Relaxed crystal structures

TiTa4O5 (C2/m), relaxed in PBE:
{"group": "C2/m", "cell": {"a": 9.663, "b": 4.241, "c": 6.143, "beta": 110.51}, "sites": [["Ti", "2b", 0, 0.5, 0], ["Ta", "4i", 0.1583, 0, 0.8436], ["Ta", "4i", 0.146, 0, 0.2916], ["O", "2c", 0, 0, 0.5], ["O", "4i", 0.3468, 0, 0.2012], ["O", "4i", 0.3238, 0, 0.6486]]}
